Relaxed structures from a DFT study of these cases:
- Mo(CO)6 adsorbed on a full inhibitor layer of trimethoxy(phenyl)silane (bound by SiPh(OMe)3 → SiC9H13O3* + ½ H2; 1.3 per nm²) on bare Mo(110)
- the reaction Mo(CO)6 → Mo(CO)5* + CO* at a full inhibitor layer of trimethoxy(phenyl)silane (bound by SiPh(OMe)3 → SiC9H13O3* + ½ H2; 1.3 per nm²) on bare Mo(110)
- Mo(CO)6 adsorbed on a full inhibitor layer of trimethoxy(phenyl)silane (bound by SiPh(OMe)3 → SiC9H13O3* + ½ H2; 1.3 per nm²), less one molecule per cell, on bare Mo(110)
- the reaction Mo(CO)6 → Mo(CO)5* + CO* at a full inhibitor layer of trimethoxy(phenyl)silane (bound by SiPh(OMe)3 → SiC9H13O3* + ½ H2; 1.3 per nm²), less one molecule per cell, on bare Mo(110)

They can include metastable forms and reference structures, such as a clean host or a free molecule. Learned potentials proposed many of the starting structures, and made any amorphous part.

A slab (C15H13Mo89O9Si), relaxed in r2SCAN+rVV10 with the first 44 atoms held:
127
Lattice="12.9631 0 0 -6.1003 11.8623 0 0 0 25" pbc="T T F"
Mo 6.482 0 6
Mo 9.15 0.539 6
Mo 11.819 1.078 6
Mo 1.525 1.618 6
Mo 4.194 2.157 6
Mo 6.863 2.696 6
Mo 9.532 3.235 6
Mo -0.762 3.774 6
Mo 1.906 4.314 6
Mo 4.575 4.853 6
Mo 7.244 5.392 6
Mo -3.05 5.931 6
Mo -0.381 6.47 6
Mo 2.288 7.01 6
Mo 4.957 7.549 6
Mo 7.625 8.088 6
Mo -2.669 8.627 6
Mo 0 9.166 6
Mo 2.669 9.706 6
Mo 5.338 10.245 6
Mo -4.957 10.784 6
Mo -2.288 11.323 6
Mo 0 0 8.223
Mo 2.669 0.539 8.223
Mo 5.338 1.078 8.223
Mo 8.007 1.618 8.223
Mo 10.676 2.157 8.223
Mo 0.381 2.696 8.223
Mo 3.05 3.235 8.223
Mo 5.719 3.774 8.223
Mo 8.388 4.314 8.223
Mo -1.906 4.853 8.223
Mo 0.763 5.392 8.223
Mo 3.431 5.931 8.223
Mo 6.1 6.47 8.223
Mo 8.769 7.01 8.223
Mo -1.525 7.549 8.223
Mo 1.144 8.088 8.223
Mo 3.813 8.627 8.223
Mo 6.482 9.166 8.223
Mo -3.813 9.706 8.223
Mo -1.144 10.245 8.223
Mo 1.525 10.784 8.223
Mo 4.194 11.323 8.223
Mo 1.548 1.589 10.419
Mo 6.872 2.694 10.448
Mo -0.802 3.793 10.427
Mo 9.88 5.952 10.403
Mo 7.609 8.09 10.436
Mo 0.016 9.158 10.441
Mo -2.262 11.304 10.408
Mo 9.155 0.56 10.48
Mo 11.822 1.073 10.52
Mo 4.208 2.16 10.466
Mo 9.525 3.244 10.46
Mo 1.905 4.32 10.482
Mo 4.578 4.851 10.498
Mo 7.245 5.385 10.455
Mo -0.396 6.473 10.472
Mo 2.278 6.979 10.461
Mo 4.943 7.557 10.46
Mo -2.673 8.621 10.466
Mo 2.675 9.7 10.455
Mo 5.348 10.262 10.459
Mo -4.952 10.772 10.452
Mo 0.39 11.855 10.459
Mo 5.383 1.053 12.535
Mo 2.677 0.489 12.586
Mo 8.046 1.608 12.589
Mo 0.406 2.737 12.567
Mo 8.392 4.298 12.563
Mo -1.955 4.884 12.554
Mo 8.756 7.022 12.649
Mo -1.528 7.62 12.56
Mo 1.134 8.1 12.58
Mo 3.783 8.565 12.575
Mo -3.793 9.776 12.592
Mo -1.131 10.257 12.576
Mo 1.487 10.75 12.605
Mo 4.109 11.228 12.634
Mo 3.063 3.19 12.704
Mo 5.722 3.724 12.695
Mo 0.696 5.439 12.743
Mo 3.367 5.846 12.69
Mo 6.111 6.428 12.693
Mo 6.506 9.158 12.663
Mo -0.02 0.047 12.762
Mo 10.653 2.181 12.826
C 1.428 1.594 14.02
C -0.959 3.587 14.007
C 11.304 0.245 14.262
O -0.821 4.892 14.344
O 2.72 1.684 14.372
C 2.499 4.903 14.55
C 8.118 8.731 14.629
C 5.765 7.987 14.728
O 4.342 11.3 14.749
C 7.629 6.313 14.765
C 8.595 7.371 14.828
C 6.719 9.049 14.84
O 3.55 5.835 14.911
C 6.191 6.585 14.858
H -4.135 9.526 14.913
O 5.493 3.831 14.958
H 2.707 3.915 14.985
H 1.568 5.263 15.011
H 4.744 8.22 15.044
Mo -0.442 1.794 15.14
H 7.957 5.327 15.098
H -3.418 7.199 15.321
H 6.421 9.983 15.296
H 4.917 1.918 15.507
Si 5.045 5.341 15.484
H 6.668 2.272 15.622
C 5.665 2.656 15.8
C 0.499 0.42 16.292
C 10.864 1.893 16.317
C 0.346 3.17 16.407
H 5.532 2.94 16.842
O -4.986 11.542 16.918
O 9.921 1.93 16.966
O 4.893 5.142 17.087
O 0.722 3.926 17.185
H 3.46 6.509 17.729
H 5.152 7.061 17.86
C 4.484 6.201 17.955
H 4.527 5.827 18.976

A slab (C15H13Mo89O9Si), relaxed in r2SCAN+rVV10 with the first 44 atoms held:
127
Lattice="12.9631 0 0 -6.1003 11.8623 0 0 0 25" pbc="T T F"
Mo 6.482 0 6
Mo 9.15 0.539 6
Mo 11.819 1.078 6
Mo 1.525 1.618 6
Mo 4.194 2.157 6
Mo 6.863 2.696 6
Mo 9.532 3.235 6
Mo -0.762 3.774 6
Mo 1.906 4.314 6
Mo 4.575 4.853 6
Mo 7.244 5.392 6
Mo -3.05 5.931 6
Mo -0.381 6.47 6
Mo 2.288 7.01 6
Mo 4.957 7.549 6
Mo 7.625 8.088 6
Mo -2.669 8.627 6
Mo 0 9.166 6
Mo 2.669 9.706 6
Mo 5.338 10.245 6
Mo -4.957 10.784 6
Mo -2.288 11.323 6
Mo 0 0 8.223
Mo 2.669 0.539 8.223
Mo 5.338 1.078 8.223
Mo 8.007 1.618 8.223
Mo 10.676 2.157 8.223
Mo 0.381 2.696 8.223
Mo 3.05 3.235 8.223
Mo 5.719 3.774 8.223
Mo 8.388 4.314 8.223
Mo -1.906 4.853 8.223
Mo 0.763 5.392 8.223
Mo 3.431 5.931 8.223
Mo 6.1 6.47 8.223
Mo 8.769 7.01 8.223
Mo -1.525 7.549 8.223
Mo 1.144 8.088 8.223
Mo 3.813 8.627 8.223
Mo 6.482 9.166 8.223
Mo -3.813 9.706 8.223
Mo -1.144 10.245 8.223
Mo 1.525 10.784 8.223
Mo 4.194 11.323 8.223
Mo 1.549 1.589 10.419
Mo 6.872 2.694 10.447
Mo -0.801 3.793 10.425
Mo 9.879 5.951 10.403
Mo 7.609 8.091 10.435
Mo 0.016 9.159 10.442
Mo -2.263 11.304 10.408
Mo 9.155 0.559 10.48
Mo 11.823 1.073 10.52
Mo 4.21 2.159 10.467
Mo 9.525 3.243 10.459
Mo 1.904 4.32 10.482
Mo 4.576 4.851 10.499
Mo 7.243 5.386 10.455
Mo -0.397 6.475 10.473
Mo 2.278 6.977 10.463
Mo 4.943 7.557 10.461
Mo -2.673 8.621 10.466
Mo 2.676 9.699 10.454
Mo 5.348 10.262 10.459
Mo -4.952 10.773 10.452
Mo 0.39 11.855 10.46
Mo 5.383 1.053 12.535
Mo 2.675 0.489 12.588
Mo 8.046 1.607 12.59
Mo 0.405 2.736 12.568
Mo 8.391 4.298 12.561
Mo -1.957 4.884 12.554
Mo -1.529 7.621 12.56
Mo 1.135 8.101 12.581
Mo 3.783 8.566 12.576
Mo -3.793 9.776 12.592
Mo -1.13 10.257 12.577
Mo 1.487 10.749 12.607
Mo 4.109 11.229 12.634
Mo 3.06 3.192 12.702
Mo 5.722 3.724 12.693
Mo 0.697 5.439 12.741
Mo 3.366 5.848 12.695
Mo 6.111 6.427 12.693
Mo 8.755 7.023 12.65
Mo 6.507 9.157 12.664
Mo -0.02 0.045 12.762
Mo 10.653 2.184 12.818
C 1.426 1.59 14.022
C -0.947 3.597 14.003
C 11.311 0.234 14.268
O -0.818 4.902 14.344
O 2.718 1.687 14.373
C 2.503 4.901 14.555
C 8.122 8.726 14.627
C 5.768 7.983 14.73
C 7.63 6.309 14.766
C 8.598 7.365 14.83
C 6.722 9.045 14.84
O 4.341 11.299 14.752
O 3.554 5.833 14.916
C 6.192 6.581 14.859
H -4.131 9.52 14.91
O 5.496 3.827 14.954
H 2.711 3.912 14.988
H 1.572 5.261 15.016
H 4.747 8.218 15.047
Mo -0.449 1.8 15.135
H 7.958 5.322 15.1
H -3.415 7.193 15.322
H 6.427 9.978 15.299
H 5.028 1.872 15.444
Si 5.049 5.336 15.486
H 6.739 2.342 15.672
C 5.702 2.656 15.792
C 0.462 0.427 16.315
C 10.829 1.943 16.267
C 0.338 3.172 16.407
H 5.486 2.912 16.827
O 9.869 2.013 16.889
O -5.045 11.55 16.962
O 4.896 5.13 17.088
O 0.712 3.925 17.188
H 3.437 6.471 17.725
H 5.118 7.052 17.863
C 4.465 6.181 17.955
H 4.511 5.807 18.975

A slab (C15H13Mo89O9Si), relaxed in r2SCAN+rVV10 with the first 44 atoms held:
127
Lattice="12.9631 0 0 -6.1003 11.8623 0 0 0 25" pbc="T T F"
Mo 6.482 0 6
Mo 9.15 0.539 6
Mo 11.819 1.078 6
Mo 1.525 1.618 6
Mo 4.194 2.157 6
Mo 6.863 2.696 6
Mo 9.532 3.235 6
Mo -0.762 3.774 6
Mo 1.906 4.314 6
Mo 4.575 4.853 6
Mo 7.244 5.392 6
Mo -3.05 5.931 6
Mo -0.381 6.47 6
Mo 2.288 7.01 6
Mo 4.957 7.549 6
Mo 7.625 8.088 6
Mo -2.669 8.627 6
Mo 0 9.166 6
Mo 2.669 9.706 6
Mo 5.338 10.245 6
Mo -4.957 10.784 6
Mo -2.288 11.323 6
Mo 0 0 8.223
Mo 2.669 0.539 8.223
Mo 5.338 1.078 8.223
Mo 8.007 1.618 8.223
Mo 10.676 2.157 8.223
Mo 0.381 2.696 8.223
Mo 3.05 3.235 8.223
Mo 5.719 3.774 8.223
Mo 8.388 4.314 8.223
Mo -1.906 4.853 8.223
Mo 0.763 5.392 8.223
Mo 3.431 5.931 8.223
Mo 6.1 6.47 8.223
Mo 8.769 7.01 8.223
Mo -1.525 7.549 8.223
Mo 1.144 8.088 8.223
Mo 3.813 8.627 8.223
Mo 6.482 9.166 8.223
Mo -3.813 9.706 8.223
Mo -1.144 10.245 8.223
Mo 1.525 10.784 8.223
Mo 4.194 11.323 8.223
Mo 6.449 0.034 10.405
Mo 4.16 2.191 10.432
Mo 6.844 2.702 10.431
Mo 4.986 7.522 10.42
Mo 7.635 8.077 10.436
Mo 2.7 9.675 10.4
Mo 5.341 10.225 10.413
Mo 9.145 0.535 10.505
Mo 11.799 1.047 10.469
Mo 1.514 1.616 10.451
Mo 9.505 3.217 10.493
Mo -0.788 3.761 10.483
Mo 1.892 4.325 10.452
Mo 4.585 4.86 10.483
Mo 7.275 5.372 10.472
Mo -3.029 5.926 10.462
Mo -0.38 6.495 10.471
Mo 2.287 7.003 10.473
Mo -2.653 8.636 10.486
Mo 0 9.166 10.476
Mo -4.968 10.771 10.463
Mo -2.292 11.336 10.463
Mo 1.51 10.755 12.514
Mo 2.595 0.553 12.571
Mo 5.315 1.102 12.577
Mo 0.325 2.675 12.592
Mo 2.96 3.204 12.59
Mo 8.337 4.293 12.59
Mo -1.886 4.858 12.599
Mo 0.787 5.389 12.622
Mo 3.43 5.868 12.644
Mo -1.437 7.609 12.611
Mo 3.818 8.627 12.562
Mo 6.489 9.129 12.645
Mo -3.732 9.73 12.622
Mo 6.838 11.825 12.588
Mo 7.933 1.676 12.694
Mo 5.687 3.732 12.668
Mo 6.103 6.452 12.691
Mo 8.776 7.023 12.678
Mo 1.156 8.076 12.717
Mo -1.193 10.275 12.743
Mo 4.269 11.255 12.674
Mo 10.64 2.133 12.793
C 6.716 0.146 13.935
C 2.82 9.953 13.954
C -1.461 3.131 14.31
C 2.48 4.813 14.421
O 2.657 8.692 14.386
O -0.632 11.749 14.37
C 8.285 8.579 14.635
C 7.635 6.2 14.738
Mo 8.842 0.205 14.762
H 2.746 3.799 14.798
O 3.49 5.787 14.843
C 5.886 7.987 14.8
C 6.902 8.99 14.833
H 1.531 5.082 14.918
C 6.214 6.564 14.862
C 8.663 7.198 14.859
H -3.919 9.329 14.916
O 5.433 3.844 14.972
H 7.903 5.189 15.057
H 4.891 8.274 15.13
O -1.09 3.632 15.317
H -3.362 6.951 15.34
H 6.696 9.941 15.308
C 10.716 0.144 15.512
C 8.75 2.068 15.535
Si 4.995 5.363 15.463
H 6.189 2.039 15.618
H 4.416 2.138 15.591
C 5.335 2.673 15.834
O 11.743 0.117 16.043
O 8.708 3.084 16.089
C 1.921 11.219 16.407
H 5.343 2.994 16.873
O 4.798 5.238 17.068
O 1.433 10.713 17.311
H 3.513 6.815 17.535
C 4.448 6.363 17.878
H 5.242 7.113 17.857
H 4.32 6.008 18.899
